Relaxed surfaces of CsDyS2 (P63/mmc)

Miller indices refer to the conventional cell with roughly a = 4.1 Å, c = 15.9 Å. A slab's termination, or an adsorbate's site, needn't be the most stable one. Unless it was free, the lattice is the bulk crystal's, which may come from another functional.

A (0001) slab (4 Cs, 4 Dy and 8 S atoms), relaxed in r2SCAN+rVV10:
16
Lattice="4.0507 0 0 0 7.0159 0 0 0 32.3858" pbc="T T F"
Cs 2.025 1.148 8.511
S 0 2.331 10.713
S 2.025 5.858 10.732
Dy 2.025 3.534 12.171
Dy 0 6.998 12.206
S 2.025 1.19 13.658
S 0 4.664 13.654
Cs 0 2.342 16.188
Cs 2.025 5.85 16.198
S 2.025 1.156 18.732
S 0 4.698 18.728
Dy 0 0.026 20.215
Dy 2.025 3.49 20.179
S 0 2.35 21.654
S 2.025 5.839 21.673
Cs 0 4.656 23.874

A (0001) slab (2 Cs, 2 Dy and 4 S atoms), relaxed in r2SCAN+rVV10 with the first 3 atoms held:
8
Lattice="4.0507 0 0 -2.0253 3.508 0 0 0 29.8511" pbc="T T F"
Cs 2.025 1.169 13.658
S 0 2.339 16.193
Dy 0 0 17.66
S 2.025 1.169 8.427
Dy 0 0 9.715
S 0 2.339 11.294
S 2.025 1.169 19.207
Cs 0 2.339 21.549

A (10-10) slab (6 Cs, 6 Dy and 12 S atoms), relaxed in r2SCAN+rVV10 with the first 8 atoms held:
24
Lattice="4.0507 0 0 0 16.0058 0 0 0 28.0732" pbc="T T F"
S 2.025 1.467 12.867
S 2.025 6.536 12.867
Cs 2.025 12.004 12.867
Dy 0 0 14.037
Dy 0 8.003 14.037
Cs 2.025 4.001 15.206
S 2.025 9.47 15.206
S 2.025 14.539 15.206
Cs 2.025 4.001 8.011
S 0 1.464 9.36
S 0 6.539 9.36
Dy 2.025 0.169 10.619
Dy 2.025 7.834 10.619
Cs 0 4.001 11.682
S 0 9.404 11.664
S 0 14.605 11.664
S 0 1.401 16.409
S 0 6.602 16.409
Cs 0 12.004 16.391
Dy 2.025 8.172 17.454
Dy 2.025 15.837 17.454
S 0 9.467 18.713
S 0 14.542 18.713
Cs 2.025 12.004 20.063

A (10-12) slab (8 Cs, 8 Dy and 16 S atoms), relaxed in r2SCAN+rVV10:
32
Lattice="4.0507 0 0 0 17.476 0 0 0 29.3382" pbc="T T F"
S 0 5.244 8.286
Cs 0 1.87 8.799
S 2.025 16.452 9.432
Dy 2.025 5.663 9.875
Dy 0 14.843 10.101
Cs 0 10.239 10.162
S 2.025 12.922 10.337
S 2.025 3.525 11.407
S 0 6.836 11.495
Cs 2.025 0.417 12.555
S 0 15.071 12.71
Dy 0 4.511 13.05
Dy 2.025 13.225 13.087
Cs 2.025 8.595 13.535
S 0 11.429 13.509
S 0 2.256 14.645
S 2.025 5.362 14.693
S 2.025 13.665 15.829
Cs 0 16.498 15.803
Dy 2.025 3.107 16.289
Dy 0 11.868 16.251
S 2.025 10.022 16.629
Cs 0 7.201 16.783
S 2.025 0.782 17.843
S 0 4.093 17.931
S 0 12.172 19.001
Dy 2.025 10.251 19.237
Cs 2.025 14.855 19.176
Dy 0 1.955 19.463
S 0 8.641 19.906
Cs 2.025 5.748 20.539
S 2.025 2.373 21.052

A (10-11) slab (6 Cs, 6 Dy and 12 S atoms), relaxed in r2SCAN+rVV10 with the first 9 atoms held:
24
Lattice="4.0507 0 0 2.0253 16.3857 0 0 0 27.8306" pbc="T T F"
S 2.025 0.181 12.216
S 4.051 8.249 12.787
Dy 2.025 14.884 13.044
S 2.025 5.133 13.301
S 4.051 13.201 13.873
Cs 2.025 10.474 14.472
Dy 4.051 6.315 14.758
Cs 2.025 2.156 15.043
S 2.025 15.816 15.643
Cs 2.025 3.781 8.088
S 4.051 0.98 8.79
Dy 4.051 15.852 9.737
S 4.051 5.988 9.869
S 2.025 14.029 10.341
Cs 4.05 11.413 10.915
Dy 2.025 6.884 11.447
Cs 4.05 2.94 11.668
S 2.025 7.612 16.094
Dy 4.051 14.033 16.368
S 4.051 4.401 16.569
S 2.025 12.533 17.257
Dy 2.025 5.77 18.032
Cs 4.051 9.774 18.409
S 4.051 6.615 19.427
